Relaxed crystal structures

ZrPtGe (Pnma), relaxed in HSEsol:
{"group": "Pnma", "cell": {"a": 6.635, "b": 3.945, "c": 7.621}, "sites": [["Zr", "4c", 0.0273, 0.25, 0.183], ["Pt", "4c", 0.1432, 0.25, 0.5629], ["Ge", "4c", 0.2536, 0.25, 0.8783]]}
